Relaxed surfaces of ZrMg2Ta2O9 (R-3c)

Miller indices refer to the conventional cell with roughly a = 5.2 Å, c = 41.5 Å. A slab's termination, or an adsorbate's site, needn't be the most stable one. Unless it was free, the lattice is the bulk crystal's, which may come from another functional.

A (10-14) slab (12 Mg, 54 O, 12 Ta and 6 Zr atoms), relaxed in r2SCAN:
84
Lattice="5.176 0 0 0 15.205 0 0 0 27.7799" pbc="T T F"
O 3.699 1.825 7.59
O 1.477 9.428 7.59
Mg 0.066 0.813 8.233
Mg 5.11 8.416 8.233
O 3.377 7.56 8.565
O 1.799 15.163 8.565
O 0.957 2.57 8.788
O 4.219 10.173 8.788
Ta 2.675 1.731 9.083
Ta 2.501 9.333 9.083
O 1.637 5.25 9.322
O 3.539 12.852 9.322
O 4.109 0.32 9.772
O 1.067 7.923 9.772
Zr 0.143 4.059 10.006
Zr 5.033 11.662 10.006
Ta 2.6 6.592 10.21
Ta 2.576 14.195 10.21
O 3.522 3.011 10.257
O 1.654 10.614 10.257
O 4.319 5.806 10.533
O 0.857 13.409 10.533
O 1.842 0.841 10.949
O 3.334 8.443 10.949
Mg 5.162 7.578 11.45
Mg 0.014 15.181 11.45
O 0.931 3.548 11.728
O 4.245 11.15 11.728
O 1.813 6.387 11.986
O 3.363 13.99 11.986
Mg 2.609 2.292 12.121
Mg 2.567 9.895 12.121
O 4.452 1.526 12.687
O 0.724 9.128 12.687
O 3.475 4.124 13.018
O 1.701 11.727 13.018
Ta 0.002 3.416 13.43
O 4.331 6.917 13.36
Ta 5.174 11.019 13.43
O 0.845 14.52 13.36
O 1.514 2.039 13.89
Zr 2.588 5.841 13.89
O 3.662 9.642 13.89
Zr 2.588 13.443 13.89
Ta 0.002 0.662 14.35
O 0.845 4.764 14.42
Ta 5.174 8.265 14.35
O 4.331 12.366 14.42
O 1.701 7.557 14.762
O 3.475 15.159 14.762
O 4.452 2.553 15.093
O 0.724 10.155 15.093
Mg 2.609 1.786 15.659
Mg 2.567 9.389 15.659
O 3.363 5.294 15.794
O 1.813 12.896 15.794
O 0.931 0.531 16.052
O 4.245 8.133 16.052
Mg 0.014 4.103 16.33
Mg 5.162 11.705 16.33
O 1.842 3.238 16.831
O 3.334 10.84 16.831
O 0.857 5.875 17.247
O 4.319 13.477 17.247
O 3.522 1.067 17.522
O 1.654 8.67 17.522
Ta 2.576 5.089 17.57
Ta 2.6 12.691 17.57
Zr 0.143 0.019 17.774
Zr 5.033 7.622 17.774
O 4.109 3.758 18.008
O 1.067 11.361 18.008
O 3.539 6.431 18.458
O 1.637 14.034 18.458
Ta 2.675 2.348 18.696
Ta 2.501 9.95 18.696
O 0.957 1.509 18.992
O 4.219 9.111 18.992
O 1.799 4.121 19.215
O 3.377 11.723 19.215
Mg 0.066 3.265 19.547
Mg 5.11 10.868 19.547
O 3.699 2.253 20.19
O 1.477 9.856 20.19

A (1 0 -1 10) slab (16 Mg, 72 O, 16 Ta and 8 Zr atoms), relaxed in r2SCAN:
112
Lattice="5.176 0 0 0 20.4629 0 0 0 27.2507" pbc="T T F"
O 3.766 7.11 7.588
O 1.148 0.601 7.848
O 1.347 10.983 7.932
O 3.54 15.062 8.007
O 2.735 18.116 7.997
O 4.394 4.492 8.215
Ta 5.088 6.329 8.532
O 0.896 7.992 8.488
O 3.608 1.71 8.689
O 4.043 12.276 8.67
Ta 2.508 16.437 8.671
Mg 2.715 20.195 8.715
O 1.765 5.451 8.846
Mg 0.064 9.696 8.84
O 0.681 16.047 8.898
Zr 2.817 3.776 9.081
Mg 2.611 7.52 9.15
Ta 0.174 1.189 9.245
Zr 4.937 13.944 9.189
Ta 2.409 11.44 9.291
O 3.318 9.593 9.54
Mg 4.957 17.761 9.516
O 4.508 19.683 9.576
O 1.559 13.18 9.804
O 0.997 2.771 9.862
O 4.327 6.677 10.247
O 3.363 16.821 10.288
O 1.584 0.127 10.504
O 1.047 10.461 10.54
O 3.532 3.949 10.986
O 4.205 14.218 10.995
O 1.76 7.837 11.204
O 0.866 18.031 11.164
O 4.489 1.143 11.392
O 3.296 11.441 11.389
Ta 2.596 9.523 11.579
Ta 0.041 19.783 11.566
Mg 0.091 3.052 11.78
Mg 2.514 13.249 11.905
O 0.951 5.059 11.962
O 1.618 15.315 11.966
Zr 0.065 7.022 12.075
O 4.32 8.925 12.141
O 3.51 19.099 12.147
Mg 2.65 0.663 12.159
Mg 5.141 10.896 12.219
Zr 2.504 17.256 12.204
Ta 2.665 4.552 12.576
O 1.895 2.511 12.722
O 0.679 12.785 12.738
Ta 5.115 14.761 12.66
O 3.502 6.159 13.022
O 4.229 16.383 13.05
O 1.735 9.984 13.203
O 0.957 20.185 13.193
O 4.158 3.471 13.604
O 3.606 13.719 13.647
O 0.853 7.206 14.048
O 1.631 17.468 14.058
O 3.535 0.806 14.2
O 4.262 11.031 14.229
O 1.909 4.404 14.513
O 0.693 14.679 14.529
Ta 2.649 2.428 14.59
Ta 5.099 12.638 14.675
Mg 2.623 6.293 15.032
Zr 0.084 20.397 15.047
O 3.444 8.265 15.11
Mg 5.114 16.527 15.091
O 4.254 18.554 15.104
Zr 2.523 10.167 15.176
O 0.97 1.874 15.285
Mg 0.074 3.941 15.345
O 1.637 12.131 15.288
Mg 2.497 14.138 15.471
Ta 5.168 7.667 15.671
Ta 2.547 17.87 15.684
O 4.468 5.749 15.862
O 3.275 16.047 15.859
O 0.828 9.353 16.047
O 1.722 19.621 16.087
O 3.559 2.972 16.256
O 4.232 13.241 16.265
O 1.541 6.728 16.711
O 1.004 17.063 16.746
O 4.401 0.369 16.963
O 3.437 10.513 17.003
O 1.029 4.01 17.447
O 1.591 14.418 17.388
O 4.446 7.596 17.711
O 3.256 17.97 17.675
Mg 2.807 19.891 17.735
Ta 0.179 5.75 17.96
Ta 2.414 16.001 18.006
Zr 2.827 3.246 18.061
Mg 5.153 9.67 18.101
Zr 4.947 13.414 18.169
O 1.907 1.143 18.353
Mg 2.524 7.494 18.411
O 0.823 11.738 18.405
Mg 5.049 17.458 18.536
Ta 0.08 0.753 18.58
O 3.721 4.913 18.58
O 4.156 15.479 18.561
Ta 2.676 10.861 18.718
O 1.692 9.197 18.762
O 3.37 12.697 19.036
O 4.224 2.128 19.244
O 1.241 6.207 19.319
O 5.029 19.536 19.253
O 1.44 16.589 19.402
O 3.998 10.08 19.663

A (10-17) slab (12 Mg, 54 O, 12 Ta and 6 Zr atoms), relaxed in r2SCAN with the first 33 atoms held:
84
Lattice="5.176 0 0 -2.588 17.4605 0 0 0 27.2948" pbc="T T F"
O 0.867 7.754 11.687
Mg 2.588 12.575 11.816
O 1.497 5.043 11.853
Mg 0 14.972 11.889
O 0.867 2.332 12.019
O -0.863 16.937 12.292
O -0.858 11.509 12.616
O -1.84 14.34 12.609
Ta 0 3.862 12.736
Zr 2.588 1.349 12.75
Ta 2.588 16.297 12.764
O -0.748 5.82 12.891
O 3.446 8.65 12.884
O 3.451 3.222 13.208
O 4.309 0.367 13.481
Mg 2.588 5.187 13.611
O 1.091 15.116 13.647
Mg 0 7.585 13.684
O 1.721 12.405 13.814
O 0.863 9.55 14.086
O 0.858 4.122 14.411
O 1.84 6.952 14.404
Zr 0 11.422 14.545
Ta 2.588 13.935 14.531
Ta 2.588 8.909 14.559
O 1.73 1.262 14.679
O -1.84 15.893 14.685
O -0.863 13.295 15.003
O 3.455 10.439 15.276
O -1.091 7.728 15.442
Mg 0 15.26 15.406
Mg 0 0.197 15.478
O 3.455 5.017 15.608
O -1.117 13.46 7.638
O 4.043 2.382 8.333
Mg 2.5 12.642 8.482
O 0.831 17.169 8.536
O 1.602 14.435 8.583
O 0.774 11.826 9.025
Ta 2.719 1.471 9.146
Ta -0.11 13.756 9.114
Zr 2.418 16.328 9.243
O 0.87 0.57 9.282
O 1.759 3.122 9.421
O 1.07 6.06 9.378
Mg 0.031 2.511 9.923
O -0.966 15.202 9.973
Mg 2.523 4.793 10.063
O -1.543 12.463 10.098
O -1.004 9.751 10.27
O 3.497 6.92 10.367
O 4.424 4.281 10.819
Ta 0.054 6.206 10.842
Ta 0.002 11.28 10.761
O 3.472 1.441 10.901
Zr 2.653 8.666 11.035
O 0.736 13.238 11.15
O 1.674 16.09 11.151
O 1.665 10.517 11.326
O 4.232 2.215 16.042
Zr 0.1 4.091 16.187
O 1.64 14.147 16.25
O 0.666 16.95 16.262
Ta 2.544 1.476 16.418
Ta 2.665 6.552 16.403
O 0.817 11.431 16.541
O 1.841 8.565 16.553
O 0.914 5.881 16.919
O 1.545 2.948 17.049
Mg 2.454 10.384 17.014
O 0.972 0.216 17.233
Mg 0.022 7.873 17.242
O -1.023 14.854 17.64
O 3.632 6.839 17.909
O 3.3 11.994 17.924
Zr 2.334 14.071 18.07
Ta -0.073 11.53 18.172
Ta -0.23 16.582 18.269
O 3.257 0.902 18.365
O -0.038 9.737 18.482
Mg 4.987 0.198 18.835
O 1.492 15.748 18.786
O 0.998 12.748 19.088
O -1.255 16.841 19.741

A (11-20) slab (16 Mg, 72 O, 16 Ta and 8 Zr atoms), relaxed in r2SCAN:
112
Lattice="8.9651 0 0 2.9884 13.9811 0 0 0 26.2132" pbc="T T F"
O 4.483 10.486 7.668
O 6.021 0.789 8.128
O 8.92 6.202 8.128
O 2.981 7.817 8.322
O 5.984 13.155 8.322
O 6.071 8.376 8.424
O 2.894 12.596 8.424
O 8.713 3.31 8.52
O 6.229 3.681 8.52
Ta 4.418 8.991 8.892
Ta 4.547 11.981 8.892
Ta 7.053 2.029 9.19
Ta 7.889 4.962 9.19
Zr 4.416 0.216 9.274
Zr 1.561 6.775 9.274
Mg 7.273 9.56 9.414
Mg 10.657 11.412 9.414
Mg 1.132 2.418 9.59
Mg 4.845 4.573 9.59
O 3.211 10.347 9.902
O 5.754 10.625 9.902
O 8.654 1.141 9.97
O 2.943 1.477 9.982
O 3.033 5.514 9.982
O 6.288 5.85 9.97
O 8.965 10.486 10.067
O 5.776 1.451 10.459
O 9.166 5.539 10.459
O 7.471 3.495 10.787
O 10.473 8.117 10.809
O 4.528 8.189 10.806
O 4.437 12.782 10.806
O 7.457 12.854 10.809
O 7.556 8.201 10.893
O 10.374 12.77 10.893
O 1.662 3.462 11.19
O 4.315 3.528 11.19
Zr 5.953 7.053 11.631
Zr 3.012 13.919 11.631
Ta 9.059 8.986 11.749
Mg 3.118 9.453 11.657
Mg 5.848 11.519 11.657
Ta 8.871 11.986 11.749
Ta 3.045 2.031 11.884
Ta 2.932 4.96 11.884
Mg 6.037 2.652 11.987
Mg 8.905 4.338 11.987
O 7.657 10.49 12.373
O 10.273 10.481 12.373
O 1.515 1.191 12.602
O 4.462 5.8 12.602
O 4.459 1.239 12.818
O 7.54 1.237 12.782
O 1.517 5.752 12.818
O 7.402 5.754 12.782
O 4.483 10.486 12.862
O 2.988 3.495 13.351
O 5.954 8.229 13.395
O 9.034 8.227 13.431
O 3.011 12.742 13.395
O 8.896 12.744 13.431
O 3.009 8.181 13.611
O 5.956 12.791 13.611
O 6.163 3.5 13.84
O 8.779 3.491 13.84
Mg 7.531 9.643 14.226
Mg 10.399 11.329 14.226
Ta 4.539 9.021 14.329
Ta 4.426 11.95 14.329
Ta 7.565 1.995 14.465
Ta 7.377 4.995 14.465
Zr 4.459 0.062 14.582
Mg 1.623 2.462 14.556
Mg 4.353 4.528 14.556
Zr 1.517 6.928 14.582
O 3.156 10.453 15.023
O 5.809 10.519 15.023
O 6.062 1.211 15.32
O 8.88 5.78 15.32
O 8.979 1.127 15.404
O 3.034 1.199 15.407
O 2.943 5.792 15.407
O 5.963 5.864 15.404
O 8.965 10.486 15.426
O 7.27 8.442 15.754
O 10.66 12.53 15.754
O 7.471 3.495 16.146
O 10.148 8.131 16.243
O 4.437 8.468 16.231
O 4.528 12.504 16.231
O 7.782 12.84 16.243
O 1.717 3.356 16.311
O 4.26 3.634 16.311
Mg 2.626 9.408 16.623
Mg 6.339 11.563 16.623
Mg 5.779 2.569 16.8
Mg 9.163 4.422 16.8
Zr 5.91 7.206 16.94
Zr 3.055 13.765 16.94
Ta 8.547 9.019 17.023
Ta 9.383 11.952 17.023
Ta 2.924 2 17.321
Ta 3.053 4.99 17.321
O 10.207 10.3 17.693
O 7.723 10.671 17.693
O 4.577 1.385 17.789
O 1.4 5.605 17.789
O 1.487 0.826 17.891
O 4.49 6.164 17.891
O 7.516 7.779 18.085
O 10.415 13.192 18.085
O 2.988 3.495 18.545
